Relaxed point defects in SrNb2Se4 (P212121)

Each is one defect in a periodic cell, named by the atoms that it adds and removes. Nearby atoms may have rearranged, and its site needn't be the most stable one. Unless it was free, the lattice is the bulk crystal's, which may come from another functional.

One Nb vacancy (Nb31Se64Sr16, charge +1), relaxed in r2SCAN+rVV10:
111
Lattice="-14.0728 0 0 -7.0364 12.2168 0 0 0 -15.4773" pbc="T T T"
Sr -14.958 2.67 -15.462
Sr -7.902 2.684 -15.47
Sr -14.971 8.812 -15.463
Sr -7.913 8.816 -15.462
Sr -11.433 0.37 -15.411
Se -6.117 1.546 -13.29
Se -2.679 1.53 -13.278
Se -9.617 1.558 -13.279
Se -4.393 4.528 -13.264
Se -15 4.67 -13.275
Se -7.895 4.671 -13.268
Se -16.701 7.562 -13.273
Se -13.192 7.645 -13.277
Se -9.685 7.627 -13.262
Se -6.181 7.574 -13.274
Se -18.462 10.483 -13.299
Se -11.425 10.63 -13.273
Se -13.233 1.568 -13.249
Se -11.435 4.491 -13.231
Se -15.016 10.771 -13.219
Se -7.872 10.778 -13.216
Nb -4.414 0.485 -11.62
Nb -7.855 0.604 -11.598
Nb -0.932 0.613 -11.584
Nb -13.316 3.592 -11.621
Nb -9.579 3.558 -11.618
Nb -6.168 3.575 -11.619
Nb -2.638 3.553 -11.601
Nb -14.94 6.633 -11.593
Nb -11.454 6.599 -11.613
Nb -7.927 6.626 -11.586
Nb -4.409 6.593 -11.607
Nb -16.753 9.554 -11.604
Nb -6.12 9.586 -11.632
Nb -13.212 9.69 -11.624
Nb -9.658 9.665 -11.604
Se -9.668 1.495 -10.019
Se -6.113 1.601 -9.95
Se -11.433 4.529 -9.994
Se -13.184 7.707 -9.957
Se -18.456 10.623 -9.973
Se -14.997 10.711 -9.984
Se -11.435 10.672 -9.955
Se -7.878 10.713 -9.982
Se -2.704 1.483 -9.941
Se -13.286 1.653 -9.948
Se -14.992 4.626 -9.925
Se -7.898 4.602 -9.928
Se -4.399 4.562 -9.948
Se -16.717 7.534 -9.931
Se -9.701 7.589 -9.947
Se -6.16 7.659 -9.947
Sr -13.224 11.828 -7.751
Sr -20.16 11.874 -7.797
Sr -9.654 3.375 -7.714
Sr -2.609 3.425 -7.675
Sr -13.16 5.719 -7.749
Sr -6.136 5.718 -7.718
Sr -16.745 9.531 -7.7
Sr -9.635 9.561 -7.692
Se -9.667 1.449 -5.509
Se -2.624 1.456 -5.518
Se -13.197 1.585 -5.52
Se -6.168 1.587 -5.531
Se -14.941 4.601 -5.515
Se -11.424 4.572 -5.535
Se -7.916 4.594 -5.52
Se -4.389 4.578 -5.524
Se -16.706 7.568 -5.508
Se -9.663 7.57 -5.527
Se -13.206 7.691 -5.527
Se -6.158 7.701 -5.519
Se -18.472 10.693 -5.52
Se -14.961 10.698 -5.52
Se -11.436 10.685 -5.546
Se -7.893 10.719 -5.529
Nb -11.417 2.529 -3.881
Nb -4.382 2.527 -3.888
Nb -14.951 2.559 -3.862
Nb -7.928 2.558 -3.863
Nb -13.171 5.615 -3.874
Nb -9.681 5.592 -3.858
Nb -6.141 5.616 -3.874
Nb -11.42 8.638 -3.893
Nb -18.456 8.651 -3.871
Nb -14.959 8.668 -3.861
Nb -7.924 8.677 -3.871
Nb -20.21 11.729 -3.867
Nb -13.179 11.722 -3.886
Nb -9.68 11.693 -3.866
Nb -16.714 5.587 -3.847
Nb -16.72 11.694 -3.845
Se -13.182 1.541 -2.208
Se -9.678 1.52 -2.195
Se -6.158 1.538 -2.23
Se -2.631 1.52 -2.214
Se -11.436 4.511 -2.224
Se -4.404 4.506 -2.222
Se -14.932 4.641 -2.213
Se -7.908 4.644 -2.22
Se -16.704 7.636 -2.2
Se -9.671 7.639 -2.207
Se -13.191 7.652 -2.217
Se -6.166 7.657 -2.22
Se -18.479 10.637 -2.202
Se -11.441 10.616 -2.237
Se -14.934 10.752 -2.216
Se -7.908 10.755 -2.22
Sr -4.402 0.362 -0.076
Sr -4.409 6.488 -0.065
Sr -11.437 6.465 -0.046

One Nb vacancy (Nb31Se64Sr16, charge -1, atomic moments summing to 1.6 μB), relaxed in r2SCAN+rVV10:
111
Lattice="-14.0728 0 0 -7.0364 12.2168 0 0 0 -15.4773" pbc="T T T"
Sr -14.936 2.657 -15.419
Sr -7.907 2.682 -15.441
Sr -14.981 8.812 -15.434
Sr -7.9 8.815 -15.431
Sr -11.43 0.365 -15.346
Se -6.122 1.545 -13.29
Se -2.668 1.521 -13.267
Se -9.624 1.562 -13.271
Se -4.391 4.521 -13.271
Se -14.99 4.663 -13.267
Se -7.896 4.669 -13.268
Se -16.698 7.552 -13.269
Se -13.193 7.644 -13.277
Se -9.678 7.622 -13.26
Se -6.182 7.567 -13.273
Se -18.467 10.44 -13.346
Se -11.431 10.627 -13.271
Se -13.211 1.55 -13.22
Se -11.438 4.501 -13.237
Se -15.011 10.777 -13.233
Se -7.894 10.778 -13.229
Nb -4.42 0.489 -11.621
Nb -7.862 0.595 -11.597
Nb -0.923 0.581 -11.575
Nb -13.289 3.599 -11.608
Nb -9.596 3.572 -11.611
Nb -6.16 3.578 -11.62
Nb -2.646 3.554 -11.6
Nb -14.942 6.63 -11.594
Nb -11.453 6.603 -11.612
Nb -7.917 6.619 -11.583
Nb -4.412 6.579 -11.61
Nb -16.746 9.561 -11.62
Nb -6.149 9.595 -11.642
Nb -13.221 9.691 -11.625
Nb -9.666 9.661 -11.604
Se -9.685 1.491 -10.033
Se -6.116 1.604 -9.95
Se -11.433 4.544 -9.979
Se -13.187 7.71 -9.956
Se -18.465 10.649 -10.016
Se -15.002 10.71 -9.98
Se -11.441 10.672 -9.957
Se -7.894 10.698 -9.968
Se -2.704 1.474 -9.947
Se -13.304 1.674 -9.904
Se -14.991 4.628 -9.932
Se -7.896 4.598 -9.924
Se -4.397 4.558 -9.943
Se -16.719 7.538 -9.941
Se -9.696 7.585 -9.947
Se -6.156 7.668 -9.947
Sr -9.657 3.367 -7.755
Sr -13.165 5.713 -7.777
Sr -13.231 11.829 -7.781
Sr -20.161 11.876 -7.844
Sr -2.591 3.412 -7.708
Sr -6.137 5.72 -7.748
Sr -16.77 9.542 -7.749
Sr -9.643 9.562 -7.718
Se -9.665 1.458 -5.511
Se -2.622 1.463 -5.514
Se -13.193 1.58 -5.521
Se -6.165 1.585 -5.531
Se -14.94 4.599 -5.516
Se -11.421 4.574 -5.537
Se -7.917 4.591 -5.525
Se -4.384 4.578 -5.532
Se -16.704 7.58 -5.514
Se -9.663 7.576 -5.527
Se -13.202 7.687 -5.528
Se -6.156 7.698 -5.522
Se -18.472 10.697 -5.527
Se -14.964 10.696 -5.528
Se -11.436 10.689 -5.548
Se -7.895 10.718 -5.534
Nb -11.417 2.532 -3.879
Nb -4.381 2.532 -3.883
Nb -14.945 2.557 -3.858
Nb -7.925 2.558 -3.861
Nb -16.711 5.591 -3.85
Nb -13.171 5.615 -3.872
Nb -9.677 5.595 -3.859
Nb -6.14 5.614 -3.878
Nb -11.42 8.642 -3.89
Nb -18.456 8.657 -3.873
Nb -14.956 8.668 -3.863
Nb -7.922 8.677 -3.871
Nb -20.211 11.729 -3.869
Nb -13.182 11.721 -3.886
Nb -9.678 11.695 -3.864
Nb -16.719 11.697 -3.85
Se -13.174 1.536 -2.202
Se -9.68 1.519 -2.192
Se -6.156 1.537 -2.223
Se -2.627 1.523 -2.206
Se -11.432 4.518 -2.222
Se -4.402 4.518 -2.22
Se -14.932 4.635 -2.208
Se -7.905 4.641 -2.219
Se -16.704 7.64 -2.2
Se -9.668 7.642 -2.203
Se -13.189 7.653 -2.211
Se -6.162 7.656 -2.22
Se -11.441 10.625 -2.233
Se -18.477 10.651 -2.204
Se -14.936 10.748 -2.216
Se -7.906 10.751 -2.218
Sr -4.395 0.37 -0.042
Sr -11.434 6.47 -0.016
Sr -4.408 6.501 -0.036

One Nb vacancy (Nb31Se64Sr16, charge -3), relaxed in r2SCAN+rVV10:
111
Lattice="-14.0728 0 0 -7.0364 12.2168 0 0 0 -15.4773" pbc="T T T"
Sr -11.431 6.476 -15.471
Sr -14.914 2.644 -15.376
Sr -7.906 2.684 -15.419
Sr -14.991 8.814 -15.404
Sr -7.89 8.814 -15.4
Sr -11.427 0.366 -15.288
Se -18.465 10.429 -13.361
Se -6.129 1.538 -13.295
Se -2.658 1.513 -13.261
Se -9.62 1.567 -13.274
Se -4.394 4.516 -13.276
Se -14.986 4.669 -13.273
Se -7.9 4.678 -13.276
Se -16.7 7.557 -13.269
Se -13.19 7.647 -13.281
Se -9.675 7.622 -13.26
Se -6.18 7.573 -13.269
Se -11.432 10.625 -13.268
Se -13.188 1.542 -13.174
Se -11.44 4.507 -13.245
Se -14.996 10.783 -13.244
Se -7.905 10.788 -13.241
Nb -4.425 0.499 -11.624
Nb -7.865 0.574 -11.593
Nb -0.918 0.555 -11.563
Nb -13.276 3.617 -11.601
Nb -9.607 3.583 -11.609
Nb -6.168 3.575 -11.626
Nb -2.646 3.557 -11.603
Nb -14.947 6.629 -11.598
Nb -11.452 6.603 -11.613
Nb -7.904 6.614 -11.581
Nb -4.413 6.577 -11.612
Nb -16.721 9.574 -11.623
Nb -6.171 9.612 -11.645
Nb -13.223 9.692 -11.624
Nb -9.661 9.665 -11.604
Se -9.711 1.483 -10.055
Se -2.707 1.47 -9.954
Se -11.432 4.551 -9.974
Se -13.187 7.712 -9.954
Se -18.463 10.656 -10.028
Se -14.998 10.707 -9.968
Se -11.441 10.677 -9.96
Se -7.904 10.691 -9.953
Se -6.121 1.607 -9.946
Se -13.33 1.705 -9.867
Se -14.996 4.638 -9.939
Se -7.9 4.595 -9.923
Se -4.399 4.554 -9.947
Se -16.717 7.54 -9.945
Se -9.692 7.585 -9.947
Se -6.153 7.681 -9.948
Sr -20.146 11.875 -7.89
Sr -9.657 3.355 -7.796
Sr -13.166 5.702 -7.805
Sr -6.14 5.721 -7.777
Sr -16.774 9.542 -7.789
Sr -13.236 11.828 -7.809
Sr -2.577 3.402 -7.737
Sr -9.651 9.562 -7.739
Se -9.667 1.463 -5.511
Se -2.622 1.467 -5.513
Se -13.192 1.571 -5.522
Se -6.165 1.581 -5.531
Se -14.94 4.595 -5.518
Se -11.421 4.571 -5.539
Se -7.921 4.588 -5.531
Se -4.381 4.576 -5.538
Se -16.705 7.586 -5.515
Se -9.664 7.58 -5.528
Se -13.201 7.68 -5.53
Se -6.154 7.694 -5.524
Se -18.47 10.697 -5.531
Se -14.966 10.695 -5.531
Se -11.438 10.689 -5.549
Se -7.896 10.716 -5.538
Nb -11.419 2.531 -3.876
Nb -4.382 2.532 -3.881
Nb -14.942 2.553 -3.856
Nb -7.925 2.556 -3.861
Nb -16.709 5.591 -3.852
Nb -13.173 5.611 -3.871
Nb -9.677 5.595 -3.86
Nb -6.141 5.611 -3.881
Nb -11.422 8.642 -3.888
Nb -18.456 8.659 -3.872
Nb -14.955 8.666 -3.864
Nb -7.921 8.676 -3.872
Nb -20.212 11.726 -3.87
Nb -16.719 11.698 -3.851
Nb -13.185 11.719 -3.885
Nb -9.677 11.695 -3.864
Se -13.172 1.53 -2.197
Se -9.682 1.517 -2.188
Se -6.155 1.535 -2.22
Se -2.625 1.524 -2.2
Se -11.432 4.522 -2.219
Se -4.403 4.523 -2.219
Se -14.933 4.626 -2.203
Se -7.906 4.637 -2.221
Se -16.705 7.639 -2.199
Se -9.667 7.643 -2.2
Se -13.191 7.651 -2.207
Se -6.161 7.653 -2.219
Se -11.443 10.63 -2.231
Se -18.477 10.658 -2.202
Se -14.938 10.743 -2.215
Se -7.906 10.744 -2.216
Sr -4.391 0.373 -0.015
Sr -4.406 6.51 -0.013

One Nb vacancy (Nb31Se64Sr16, charge -5), relaxed in r2SCAN+rVV10:
111
Lattice="-14.0728 0 0 -7.0364 12.2168 0 0 0 -15.4773" pbc="T T T"
Sr -11.43 6.477 -15.457
Sr -4.402 6.495 -15.475
Sr -14.904 2.638 -15.35
Sr -7.94 2.67 -15.384
Sr -15.001 8.822 -15.381
Sr -7.883 8.817 -15.38
Sr -11.432 0.366 -15.304
Se -18.46 10.424 -13.402
Se -6.128 1.543 -13.309
Se -2.66 1.518 -13.273
Se -4.396 4.517 -13.262
Se -14.992 4.677 -13.285
Se -7.897 4.684 -13.283
Se -16.699 7.547 -13.278
Se -13.19 7.645 -13.291
Se -9.672 7.622 -13.262
Se -6.178 7.572 -13.273
Se -11.432 10.624 -13.276
Se -13.153 1.53 -13.19
Se -9.664 1.54 -13.25
Se -11.43 4.511 -13.238
Se -14.992 10.79 -13.234
Se -7.911 10.79 -13.241
Nb -6.173 9.612 -11.654
Nb -4.425 0.511 -11.627
Nb -7.846 0.586 -11.587
Nb -0.922 0.558 -11.576
Nb -13.285 3.628 -11.605
Nb -9.591 3.583 -11.601
Nb -6.176 3.568 -11.623
Nb -2.636 3.551 -11.603
Nb -14.955 6.624 -11.595
Nb -11.451 6.61 -11.613
Nb -7.897 6.613 -11.574
Nb -4.41 6.589 -11.61
Nb -16.723 9.555 -11.627
Nb -13.218 9.688 -11.627
Nb -9.664 9.663 -11.606
Se -9.688 1.475 -9.994
Se -11.427 4.553 -9.985
Se -4.398 4.555 -9.955
Se -18.453 10.704 -10.042
Se -14.997 10.704 -9.981
Se -11.441 10.678 -9.957
Se -7.905 10.69 -9.963
Se -2.699 1.463 -9.95
Se -6.108 1.618 -9.929
Se -13.299 1.704 -9.858
Se -14.997 4.634 -9.929
Se -7.895 4.593 -9.907
Se -16.719 7.534 -9.931
Se -9.692 7.584 -9.941
Se -13.187 7.716 -9.943
Se -6.144 7.698 -9.938
Sr -20.146 11.868 -7.915
Sr -9.67 3.371 -7.802
Sr -2.585 3.4 -7.75
Sr -13.164 5.694 -7.827
Sr -6.13 5.72 -7.791
Sr -16.78 9.556 -7.816
Sr -9.652 9.568 -7.756
Sr -13.252 11.831 -7.828
Se -11.441 10.688 -5.554
Se -9.666 1.469 -5.513
Se -2.626 1.467 -5.513
Se -13.191 1.568 -5.529
Se -6.166 1.577 -5.529
Se -14.94 4.593 -5.521
Se -11.424 4.578 -5.536
Se -7.923 4.589 -5.53
Se -4.384 4.573 -5.537
Se -16.704 7.588 -5.524
Se -9.669 7.582 -5.531
Se -13.199 7.675 -5.534
Se -6.16 7.688 -5.527
Se -18.472 10.696 -5.538
Se -14.966 10.692 -5.532
Se -7.9 10.713 -5.541
Nb -11.422 2.532 -3.877
Nb -4.385 2.529 -3.876
Nb -14.943 2.552 -3.858
Nb -7.923 2.556 -3.858
Nb -16.708 5.593 -3.855
Nb -13.178 5.611 -3.868
Nb -9.678 5.6 -3.856
Nb -6.144 5.608 -3.878
Nb -11.424 8.643 -3.886
Nb -18.457 8.654 -3.877
Nb -14.956 8.662 -3.864
Nb -7.927 8.673 -3.871
Nb -20.216 11.723 -3.875
Nb -16.72 11.698 -3.856
Nb -13.184 11.718 -3.883
Nb -9.68 11.693 -3.865
Se -13.173 1.527 -2.2
Se -9.685 1.516 -2.19
Se -6.161 1.534 -2.211
Se -2.622 1.522 -2.198
Se -11.435 4.524 -2.217
Se -4.401 4.523 -2.219
Se -14.937 4.62 -2.201
Se -7.908 4.632 -2.211
Se -16.707 7.64 -2.198
Se -9.67 7.648 -2.192
Se -13.194 7.652 -2.199
Se -6.161 7.653 -2.216
Se -11.443 10.63 -2.224
Se -18.479 10.656 -2.211
Se -14.941 10.739 -2.216
Se -7.907 10.74 -2.215
Sr -4.389 0.381 -0.005

One Nb vacancy (Nb31Se64Sr16, charge -2, atomic moments summing to 0.8 μB), relaxed in r2SCAN+rVV10:
111
Lattice="-14.0728 0 0 -7.0364 12.2168 0 0 0 -15.4773" pbc="T T T"
Sr -14.914 2.645 -15.393
Sr -7.904 2.683 -15.433
Sr -14.989 8.811 -15.42
Sr -7.894 8.812 -15.417
Sr -11.427 0.368 -15.334
Se -18.468 10.448 -13.366
Se -6.127 1.543 -13.292
Se -2.661 1.518 -13.263
Se -9.629 1.561 -13.286
Se -4.398 4.519 -13.274
Se -14.997 4.669 -13.278
Se -7.901 4.673 -13.271
Se -16.707 7.556 -13.274
Se -13.195 7.642 -13.285
Se -9.681 7.622 -13.26
Se -6.182 7.576 -13.269
Se -11.433 10.628 -13.27
Se -13.186 1.536 -13.192
Se -11.444 4.502 -13.234
Se -15 10.777 -13.238
Se -7.907 10.782 -13.233
Nb -4.424 0.494 -11.621
Nb -7.867 0.582 -11.599
Nb -0.919 0.567 -11.567
Nb -13.304 3.605 -11.602
Nb -9.6 3.571 -11.611
Nb -6.167 3.578 -11.622
Nb -2.648 3.561 -11.602
Nb -14.949 6.631 -11.597
Nb -11.46 6.609 -11.612
Nb -7.917 6.619 -11.581
Nb -4.415 6.577 -11.611
Nb -16.742 9.569 -11.626
Nb -6.157 9.616 -11.644
Nb -13.219 9.684 -11.626
Nb -9.667 9.661 -11.602
Se -9.697 1.487 -10.018
Se -2.705 1.474 -9.951
Se -11.433 4.547 -9.982
Se -13.194 7.71 -9.95
Se -18.459 10.687 -10.029
Se -14.998 10.707 -9.979
Se -11.445 10.674 -9.957
Se -7.903 10.693 -9.96
Se -6.127 1.605 -9.949
Se -13.313 1.693 -9.868
Se -15.004 4.638 -9.929
Se -7.9 4.596 -9.923
Se -4.402 4.555 -9.944
Se -16.726 7.543 -9.942
Se -9.699 7.584 -9.944
Se -6.153 7.682 -9.949
Sr -20.154 11.873 -7.864
Sr -9.661 3.364 -7.77
Sr -13.163 5.702 -7.789
Sr -6.135 5.725 -7.763
Sr -16.781 9.548 -7.773
Sr -13.237 11.831 -7.794
Sr -2.583 3.404 -7.721
Sr -9.649 9.562 -7.727
Se -9.662 1.46 -5.512
Se -2.619 1.463 -5.511
Se -13.19 1.574 -5.521
Se -6.16 1.582 -5.53
Se -14.937 4.594 -5.516
Se -11.42 4.572 -5.536
Se -7.915 4.591 -5.529
Se -4.38 4.576 -5.536
Se -16.702 7.583 -5.517
Se -9.661 7.578 -5.526
Se -13.198 7.68 -5.528
Se -6.154 7.696 -5.523
Se -18.47 10.697 -5.529
Se -14.963 10.692 -5.531
Se -11.435 10.689 -5.547
Se -7.895 10.716 -5.535
Nb -11.414 2.529 -3.878
Nb -4.377 2.532 -3.882
Nb -14.941 2.554 -3.856
Nb -7.921 2.557 -3.863
Nb -16.707 5.59 -3.852
Nb -13.17 5.611 -3.87
Nb -9.674 5.594 -3.859
Nb -6.137 5.613 -3.88
Nb -11.419 8.641 -3.888
Nb -18.454 8.657 -3.874
Nb -14.953 8.665 -3.864
Nb -7.92 8.676 -3.87
Nb -20.21 11.726 -3.869
Nb -16.716 11.697 -3.852
Nb -13.181 11.719 -3.886
Nb -9.675 11.694 -3.862
Se -13.17 1.532 -2.202
Se -9.675 1.517 -2.194
Se -6.152 1.535 -2.223
Se -2.623 1.524 -2.201
Se -11.428 4.518 -2.221
Se -4.4 4.521 -2.22
Se -14.931 4.628 -2.204
Se -7.902 4.64 -2.221
Se -16.703 7.638 -2.201
Se -9.667 7.641 -2.2
Se -13.188 7.651 -2.208
Se -6.159 7.655 -2.22
Se -11.441 10.627 -2.231
Se -18.474 10.653 -2.207
Se -14.935 10.744 -2.217
Se -7.903 10.746 -2.215
Sr -4.39 0.373 -0.027
Sr -11.434 6.465 -0.004
Sr -4.407 6.504 -0.024

One Se vacancy (Nb32Se63Sr16, charge -2), relaxed in r2SCAN+rVV10:
111
Lattice="-14.0728 0 0 -7.0364 12.2168 0 0 0 -15.4773" pbc="T T T"
Sr -7.878 2.664 -15.452
Sr -15.006 2.671 -15.445
Sr -14.803 8.707 -15.44
Sr -8.097 8.712 -15.437
Sr -11.476 5.295 -14.483
Se -6.152 1.539 -13.31
Se -2.641 1.525 -13.299
Se -13.124 1.59 -13.335
Se -9.735 1.56 -13.32
Se -4.387 4.547 -13.322
Se -14.769 4.691 -13.304
Se -8.098 4.67 -13.302
Se -16.671 7.621 -13.28
Se -6.201 7.646 -13.299
Se -18.462 10.625 -13.283
Se -11.422 10.646 -13.262
Se -14.96 10.757 -13.293
Se -7.923 10.759 -13.292
Se -13.105 7.632 -13.234
Se -9.779 7.59 -13.217
Nb -6.205 3.602 -11.684
Nb -2.587 3.582 -11.668
Nb -4.417 6.614 -11.662
Nb -11.447 0.501 -11.641
Nb -7.929 0.549 -11.645
Nb -4.407 0.524 -11.642
Nb -0.846 0.554 -11.647
Nb -9.835 3.539 -11.604
Nb -12.995 3.591 -11.639
Nb -14.88 6.678 -11.583
Nb -7.959 6.653 -11.597
Nb -16.7 9.664 -11.627
Nb -13.207 9.712 -11.613
Nb -9.66 9.675 -11.598
Nb -6.174 9.696 -11.646
Nb -11.476 6.718 -11.422
Se -9.69 1.49 -9.975
Se -2.627 1.52 -10.014
Se -13.177 1.631 -9.99
Se -6.162 1.63 -10.012
Se -14.891 4.574 -9.987
Se -7.963 4.574 -9.981
Se -4.395 4.568 -10.027
Se -16.728 7.577 -9.986
Se -6.148 7.705 -9.995
Se -18.467 10.677 -9.974
Se -14.975 10.745 -9.972
Se -11.422 10.728 -9.962
Se -7.905 10.744 -9.966
Se -11.41 4.629 -9.888
Se -9.629 7.648 -9.874
Se -13.25 7.81 -9.846
Sr -2.615 3.469 -7.764
Sr -13.197 5.733 -7.788
Sr -6.174 5.725 -7.82
Sr -20.194 11.873 -7.79
Sr -13.205 11.869 -7.804
Sr -9.669 3.429 -7.72
Sr -16.691 9.528 -7.737
Sr -9.657 9.611 -7.701
Se -4.397 4.589 -5.553
Se -9.671 7.567 -5.553
Se -11.448 10.702 -5.553
Se -9.681 1.471 -5.5
Se -2.625 1.479 -5.539
Se -13.185 1.588 -5.506
Se -6.168 1.587 -5.532
Se -14.949 4.591 -5.527
Se -11.437 4.573 -5.527
Se -7.91 4.593 -5.532
Se -16.693 7.574 -5.522
Se -13.2 7.681 -5.54
Se -6.169 7.686 -5.537
Se -18.464 10.687 -5.534
Se -14.95 10.705 -5.528
Se -7.893 10.714 -5.527
Nb -4.383 2.546 -3.897
Nb -14.958 2.561 -3.864
Nb -7.923 2.562 -3.864
Nb -16.716 5.59 -3.861
Nb -13.177 5.614 -3.875
Nb -9.684 5.592 -3.866
Nb -6.144 5.616 -3.882
Nb -18.458 8.632 -3.887
Nb -11.422 8.634 -3.908
Nb -14.932 8.658 -3.865
Nb -7.947 8.657 -3.876
Nb -20.212 11.722 -3.865
Nb -13.182 11.723 -3.881
Nb -9.68 11.7 -3.874
Nb -11.422 2.558 -3.848
Nb -16.713 11.694 -3.848
Se -13.201 1.548 -2.199
Se -9.664 1.53 -2.191
Se -6.146 1.543 -2.228
Se -2.644 1.523 -2.218
Se -4.405 4.529 -2.223
Se -14.939 4.64 -2.214
Se -11.436 4.586 -2.171
Se -7.91 4.642 -2.218
Se -16.683 7.638 -2.206
Se -13.139 7.623 -2.226
Se -9.724 7.606 -2.225
Se -6.186 7.656 -2.221
Se -18.474 10.606 -2.228
Se -11.436 10.613 -2.242
Se -14.93 10.728 -2.206
Se -7.918 10.726 -2.216
Sr -11.436 0.333 -0.047
Sr -4.402 0.35 -0.044
Sr -4.403 6.552 -0.044

One Se vacancy (Nb32Se63Sr16, charge -1, atomic moments summing to 0.8 μB), relaxed in r2SCAN+rVV10:
111
Lattice="-14.0728 0 0 -7.0364 12.2168 0 0 0 -15.4773" pbc="T T T"
Sr -15.014 2.661 -15.461
Sr -7.868 2.66 -15.466
Sr -14.817 8.726 -15.457
Sr -8.075 8.726 -15.454
Sr -11.462 5.386 -14.589
Se -6.149 1.531 -13.309
Se -2.641 1.518 -13.296
Se -13.133 1.609 -13.318
Se -9.725 1.577 -13.309
Se -4.386 4.543 -13.322
Se -14.801 4.678 -13.303
Se -8.069 4.665 -13.304
Se -16.676 7.627 -13.285
Se -6.191 7.647 -13.3
Se -18.462 10.639 -13.278
Se -11.422 10.637 -13.263
Se -14.961 10.758 -13.289
Se -7.922 10.759 -13.287
Se -13.122 7.625 -13.238
Se -9.757 7.59 -13.224
Nb -6.196 3.593 -11.683
Nb -2.598 3.572 -11.663
Nb -4.411 6.612 -11.664
Nb -11.444 0.521 -11.641
Nb -4.406 0.512 -11.64
Nb -7.924 0.55 -11.641
Nb -0.849 0.553 -11.642
Nb -13.049 3.619 -11.619
Nb -9.795 3.572 -11.599
Nb -14.903 6.645 -11.594
Nb -7.941 6.632 -11.604
Nb -16.7 9.668 -11.628
Nb -13.208 9.705 -11.615
Nb -9.66 9.67 -11.599
Nb -6.173 9.697 -11.645
Nb -11.467 6.696 -11.443
Se -9.684 1.505 -9.979
Se -2.631 1.51 -10.008
Se -13.179 1.631 -9.987
Se -6.156 1.621 -10.009
Se -14.913 4.57 -9.981
Se -7.944 4.568 -9.98
Se -4.397 4.568 -10.023
Se -16.729 7.579 -9.988
Se -6.142 7.701 -10
Se -18.467 10.688 -9.978
Se -14.974 10.74 -9.97
Se -11.424 10.713 -9.963
Se -7.905 10.737 -9.965
Se -11.411 4.619 -9.895
Se -9.622 7.629 -9.883
Se -13.248 7.783 -9.867
Sr -13.195 5.727 -7.773
Sr -6.169 5.735 -7.801
Sr -20.201 11.872 -7.777
Sr -13.203 11.866 -7.792
Sr -9.663 3.434 -7.703
Sr -2.63 3.454 -7.745
Sr -16.697 9.53 -7.729
Sr -9.656 9.598 -7.696
Se -11.446 10.698 -5.551
Se -9.679 1.469 -5.501
Se -2.625 1.473 -5.536
Se -13.187 1.589 -5.506
Se -6.169 1.589 -5.532
Se -14.952 4.593 -5.525
Se -11.437 4.573 -5.522
Se -7.908 4.597 -5.527
Se -4.398 4.593 -5.548
Se -16.695 7.576 -5.517
Se -9.67 7.565 -5.546
Se -13.202 7.682 -5.537
Se -6.17 7.692 -5.53
Se -18.465 10.688 -5.531
Se -14.952 10.703 -5.526
Se -7.896 10.71 -5.523
Nb -4.383 2.545 -3.899
Nb -14.96 2.562 -3.864
Nb -7.922 2.564 -3.864
Nb -16.716 5.592 -3.858
Nb -13.179 5.614 -3.873
Nb -9.684 5.592 -3.862
Nb -6.144 5.619 -3.878
Nb -18.458 8.636 -3.883
Nb -11.422 8.633 -3.905
Nb -14.933 8.66 -3.861
Nb -7.949 8.658 -3.869
Nb -20.212 11.723 -3.865
Nb -13.181 11.723 -3.884
Nb -9.682 11.697 -3.873
Nb -11.421 2.555 -3.85
Nb -16.714 11.695 -3.848
Se -13.202 1.549 -2.202
Se -9.664 1.531 -2.192
Se -6.145 1.543 -2.233
Se -2.646 1.521 -2.222
Se -4.404 4.526 -2.223
Se -14.939 4.641 -2.213
Se -11.438 4.578 -2.176
Se -7.91 4.644 -2.216
Se -16.685 7.641 -2.205
Se -13.139 7.622 -2.221
Se -9.728 7.604 -2.215
Se -6.184 7.66 -2.22
Se -18.475 10.613 -2.224
Se -11.439 10.612 -2.243
Se -14.93 10.735 -2.21
Se -7.918 10.733 -2.215
Sr -4.402 0.346 -0.051
Sr -4.403 6.544 -0.052
Sr -11.438 0.351 -0.048
